Relaxed point defects in Ba2Si5N8 (Pmn21)

Each is one defect in a periodic cell, named by the atoms that it adds and removes. Nearby atoms may have rearranged, and its site needn't be the most stable one. Unless it was free, the lattice is the bulk crystal's, which may come from another functional.

One interstitial Ca atom (Ba16CaN64Si40, charge +2), loosely relaxed in r2SCAN:
121
Lattice="0 6.9675 -9.3863 0 6.9675 9.3863 11.567 6.9675 0" pbc="T T T"
N 5.78 11.017 -8.469
Si 7.228 11.584 -7.605
N 10.041 13.258 -7.493
N 2.839 8.408 -6.241
N 4.38 10.832 -5.985
N 7.221 10.824 -5.984
N 10.16 10.811 -5.993
Ba 5.841 7.998 -5.92
Ba 11.376 14.719 -5.652
Si 8.688 9.886 -5.556
Si 2.94 9.929 -5.515
Si 0.01 4.157 -4.946
Si 5.802 11.163 -4.946
Ba 2.915 6.139 -4.654
Ba 8.597 13.046 -4.657
N 5.792 12.722 -4.369
N 0.004 5.674 -4.29
N 2.904 9.895 -3.765
N 8.694 9.889 -3.77
N 0.014 2.926 -3.717
N 0.016 9.927 -3.728
N 5.8 9.939 -3.71
Si 5.792 6.62 -2.904
Si 1.461 9.314 -2.913
Si 4.355 9.334 -2.905
Si 7.25 9.322 -2.913
Si 10.128 9.295 -2.92
Si 5.792 13.587 -2.891
N 10.21 14.595 -2.863
Si 10.124 16.283 -2.916
Si 0.012 6.582 -2.846
N 1.377 7.631 -2.829
N 7.169 7.642 -2.84
N 4.42 7.653 -2.829
N 7.168 14.612 -2.815
N 0.001 12.491 -1.617
N 0.022 5.587 -1.46
N 5.797 5.593 -1.516
N 5.798 12.567 -1.504
N 1.466 3.06 -1.269
N 10.131 10.045 -1.283
N 1.48 10.077 -1.298
N 4.332 10.112 -1.304
N 7.266 10.085 -1.295
Ba 2.91 12.934 -1.263
N 10.113 17.032 -1.297
N 7.264 17.057 -1.296
Ba 2.92 6.008 -1.229
Ba 8.689 12.922 -1.229
Si 0.014 4.036 -0.867
Si 0.009 10.998 -0.888
Si 5.801 11.028 -0.866
Si 2.961 2.811 -0.33
Si 8.684 9.742 -0.259
Si 2.915 9.787 -0.271
Si 8.686 16.713 -0.261
Ba 11.349 7.565 -0.173
Ba 5.802 7.826 0
Ba 5.838 14.789 0.008
Ba 11.564 14.813 0.006
N 2.956 8.238 0.313
N 8.678 8.175 0.317
N 8.693 15.157 0.315
N 2.929 15.206 0.355
N 0.03 4.122 0.933
N 5.799 11.01 0.919
N 0.011 11.068 0.898
N 2.861 4.018 0.982
N 2.902 11.023 0.97
N 8.692 10.971 0.977
N 8.679 17.941 0.977
Ca 1.211 2.24 1.69
Si 4.354 4.631 1.785
Si 1.459 4.821 1.763
N 1.508 6.451 1.832
Si 8.662 7.319 1.802
Si 2.93 7.41 1.791
Si 1.449 11.628 1.769
Si 4.369 11.574 1.784
Si 7.238 11.589 1.775
Si 10.119 11.606 1.786
N 1.527 13.336 1.847
Si 2.983 14.244 1.797
Si 8.684 14.3 1.793
Si 10.125 18.546 1.78
N 4.242 6.303 1.868
N 7.29 6.295 1.873
N 4.327 13.26 1.904
N 7.315 13.267 1.855
N 10.061 13.277 1.88
N 8.666 8.339 3.192
N 2.927 8.389 3.191
N 8.677 15.322 3.178
N 1.459 3.908 3.357
Ba 0.002 8.019 3.446
N 4.371 10.84 3.403
N 7.225 10.831 3.395
N 10.164 10.787 3.372
N 1.439 10.862 3.389
Ba 5.796 8.002 3.46
Si 2.904 9.922 3.835
Si 8.677 9.883 3.826
Si 0.002 4.177 4.411
Si 5.8 11.167 4.43
Ba 2.923 6.171 4.697
Ba 8.683 13.092 4.678
N 0.012 5.75 4.932
N 5.785 12.724 5.009
N 2.894 9.902 5.621
N 8.691 9.894 5.611
N 5.802 9.936 5.664
Si 0.011 6.58 6.41
Si 4.352 9.327 6.447
N 1.384 7.607 6.532
Si 1.46 9.285 6.464
Si 7.247 9.322 6.469
N 4.416 7.651 6.562
N 10.202 14.576 6.552
N 4.348 10.099 8.065
Ba 8.613 12.86 8.096
Si 5.803 11.026 8.518

One interstitial Ca atom (Ba16CaN64Si40), loosely relaxed in r2SCAN:
121
Lattice="0 6.9675 -9.3863 0 6.9675 9.3863 11.567 6.9675 0" pbc="T T T"
N 5.764 11.012 -8.468
Si 7.215 11.585 -7.61
N 9.981 13.209 -7.462
N 2.885 8.395 -6.232
N 4.37 10.831 -5.988
N 7.207 10.825 -5.984
N 10.147 10.783 -5.989
Ba 5.804 7.992 -5.914
Ba 11.314 14.743 -5.678
Si 8.669 9.879 -5.552
Si 2.922 9.921 -5.53
Si 11.558 11.116 -4.943
Si 5.786 11.167 -4.949
Ba 2.865 6.145 -4.678
Ba 8.62 13.027 -4.656
N 5.76 12.732 -4.383
N 0.004 5.658 -4.281
N 2.886 9.891 -3.768
N 8.676 9.881 -3.767
N 0.004 9.93 -3.712
N 5.783 9.945 -3.709
N 11.561 9.886 -3.716
Si 5.774 6.614 -2.907
N 7.147 7.64 -2.85
Si 1.445 9.31 -2.908
Si 4.336 9.328 -2.911
Si 7.231 9.318 -2.912
Si 10.113 9.291 -2.912
Si 5.776 13.583 -2.897
Si 11.564 13.555 -2.854
Si 10.113 16.278 -2.913
N 1.365 7.632 -2.781
N 4.401 7.648 -2.84
N 7.152 14.607 -2.81
N 10.187 14.591 -2.847
N -0.001 12.491 -1.603
N 5.764 5.589 -1.518
N 5.778 12.557 -1.512
N 11.546 12.559 -1.462
N 1.469 3.113 -1.318
N 1.467 10.078 -1.294
N 4.315 10.104 -1.308
N 7.249 10.082 -1.297
N 10.109 10.051 -1.28
Ba 2.866 12.938 -1.25
N 7.239 17.047 -1.299
N 10.094 17.026 -1.293
Ba 2.896 5.983 -1.237
Ba 8.664 12.895 -1.248
Si 0.001 4.037 -0.866
Si 5.782 11.02 -0.869
Si 11.56 17.968 -0.88
Si 2.902 2.804 -0.306
Si 8.666 9.728 -0.251
Si 2.899 9.781 -0.27
Si 8.663 16.703 -0.265
Ba 11.374 7.644 -0.104
Ba 5.794 7.825 0.015
Ba 5.799 14.785 -0.001
Ba 11.552 14.818 0.013
N 2.94 8.228 0.303
N 8.605 8.153 0.289
N 8.675 15.141 0.307
N 2.884 15.197 0.351
N 0.026 4.147 0.925
N 5.782 11.009 0.917
N 11.562 18.009 0.909
N 2.855 4.033 0.974
N 2.886 11.008 0.975
N 8.676 10.967 0.98
N 8.656 17.914 0.979
Ca 0.998 2.201 1.814
Si 4.335 4.63 1.782
Si 1.465 4.811 1.764
N 1.493 6.449 1.819
Si 8.653 7.317 1.792
Si 2.915 7.403 1.784
Si 1.431 11.616 1.78
Si 4.348 11.582 1.777
Si 7.222 11.587 1.774
Si 10.113 11.593 1.785
N 7.29 13.266 1.85
Si 2.952 14.262 1.795
Si 8.664 14.291 1.792
Si 10.101 18.526 1.782
N 4.229 6.301 1.88
N 7.264 6.292 1.85
N 1.526 13.308 1.879
N 4.308 13.266 1.877
N 10.036 13.266 1.9
N 8.583 8.331 3.194
N 2.901 8.388 3.182
N 8.646 15.315 3.179
N 1.47 3.956 3.373
Ba 5.784 8.003 3.425
N 1.42 10.843 3.395
N 4.354 10.841 3.395
N 7.209 10.838 3.397
N 10.157 10.777 3.375
Ba 11.55 14.98 3.448
Si 2.89 9.917 3.832
Si 8.657 9.873 3.819
Si -0.001 4.173 4.418
Si 5.779 11.163 4.428
Ba 2.908 6.156 4.698
Ba 8.676 13.074 4.697
N 5.763 12.719 5.004
N 11.541 12.714 4.95
N 2.89 9.895 5.61
N 8.676 9.886 5.609
N 5.783 9.931 5.664
Si 11.564 13.555 6.434
N 1.378 7.615 6.497
Si 1.448 9.294 6.456
Si 4.333 9.323 6.459
Si 7.23 9.315 6.466
N 10.182 14.577 6.55
N 4.403 7.647 6.58
N 4.318 10.09 8.078
Ba 8.634 12.867 8.101
Si 5.777 11.023 8.52

One interstitial Ca atom (Ba16CaN64Si40, charge +1, atomic moments summing to 0.5 μB), loosely relaxed in r2SCAN:
121
Lattice="0 6.9675 -9.3863 0 6.9675 9.3863 11.567 6.9675 0" pbc="T T T"
N 5.764 11.012 -8.469
Si 7.212 11.582 -7.608
N 9.992 13.222 -7.484
N 2.869 8.401 -6.234
N 4.367 10.837 -5.986
N 7.205 10.821 -5.984
N 10.143 10.789 -5.988
Ba 5.806 7.988 -5.916
Ba 11.342 14.746 -5.685
Si 8.667 9.877 -5.553
Si 2.927 9.924 -5.523
Si 11.557 11.116 -4.943
Si 5.786 11.16 -4.947
Ba 2.871 6.149 -4.677
Ba 8.596 13.045 -4.676
N 5.774 12.719 -4.369
N 11.556 12.629 -4.287
N 2.886 9.892 -3.766
N 8.674 9.882 -3.768
N 0.001 9.927 -3.719
N 5.782 9.936 -3.71
N 11.56 9.884 -3.716
Si 5.772 6.615 -2.907
Si 1.443 9.309 -2.911
Si 4.335 9.327 -2.908
Si 7.23 9.315 -2.911
Si 10.11 9.29 -2.916
Si 5.774 13.583 -2.891
Si 11.557 13.553 -2.856
N 10.183 14.591 -2.855
Si 10.109 16.278 -2.915
N 1.36 7.628 -2.806
N 4.399 7.647 -2.832
N 7.149 7.636 -2.839
N 7.152 14.606 -2.818
N 11.553 19.449 -1.606
N 5.773 5.586 -1.52
N 5.778 12.56 -1.506
N 11.554 12.558 -1.467
N 1.46 3.094 -1.295
N 10.109 10.049 -1.282
N 1.465 10.071 -1.295
N 4.313 10.106 -1.307
N 7.247 10.084 -1.297
N 7.244 17.049 -1.299
N 10.093 17.023 -1.293
Ba 2.897 6.003 -1.228
Ba 2.873 12.943 -1.244
Ba 8.67 12.91 -1.229
Si 5.781 11.022 -0.866
Si 11.565 11.007 -0.868
Si 11.559 17.96 -0.881
Si 2.919 2.81 -0.312
Si 8.665 9.735 -0.254
Si 2.898 9.781 -0.27
Si 8.664 16.702 -0.263
Ba 11.359 7.607 -0.142
Ba 5.787 7.821 0.001
Ba 5.806 14.784 0.003
Ba 11.552 14.8 0.008
N 2.94 8.231 0.313
N 8.619 8.164 0.303
N 8.673 15.144 0.313
N 2.88 15.205 0.354
N 0.024 4.143 0.924
N 5.78 11.006 0.919
N 11.56 18.011 0.907
N 2.854 4.035 0.974
N 2.884 11.011 0.974
N 8.675 10.967 0.98
N 8.657 17.919 0.98
Ca 1.082 2.216 1.765
Si 4.339 4.632 1.782
Si 1.456 4.812 1.763
N 1.496 6.447 1.838
Si 8.648 7.318 1.796
Si 2.915 7.405 1.792
Si 1.43 11.617 1.778
Si 4.348 11.58 1.778
Si 7.22 11.585 1.775
Si 10.11 11.594 1.786
Si 2.954 14.257 1.796
Si 8.664 14.289 1.793
Si 10.102 18.527 1.783
N 4.231 6.304 1.874
N 7.265 6.292 1.86
N 1.522 13.313 1.874
N 4.308 13.266 1.873
N 7.29 13.264 1.854
N 10.039 13.267 1.892
N 8.604 8.334 3.194
N 2.913 8.388 3.19
N 8.651 15.315 3.178
N 1.458 3.932 3.371
N 1.418 10.843 3.394
N 4.351 10.843 3.398
N 7.207 10.833 3.396
N 10.151 10.784 3.378
Ba 5.783 7.995 3.454
Ba 11.55 14.97 3.453
Si 2.889 9.918 3.836
Si 8.658 9.877 3.822
Si 11.558 11.145 4.419
Si 5.778 11.163 4.428
Ba 2.903 6.172 4.696
Ba 8.671 13.083 4.684
N 5.766 12.719 5.007
N 11.554 12.716 4.951
N 2.881 9.897 5.618
N 8.673 9.89 5.61
N 5.782 9.933 5.665
Si 11.558 13.55 6.433
N 1.37 7.61 6.521
Si 1.444 9.29 6.464
Si 4.332 9.323 6.455
Si 7.229 9.315 6.466
N 10.177 14.573 6.545
N 4.4 7.646 6.57
N 4.324 10.092 8.073
Ba 8.62 12.873 8.119
Si 5.782 11.021 8.519
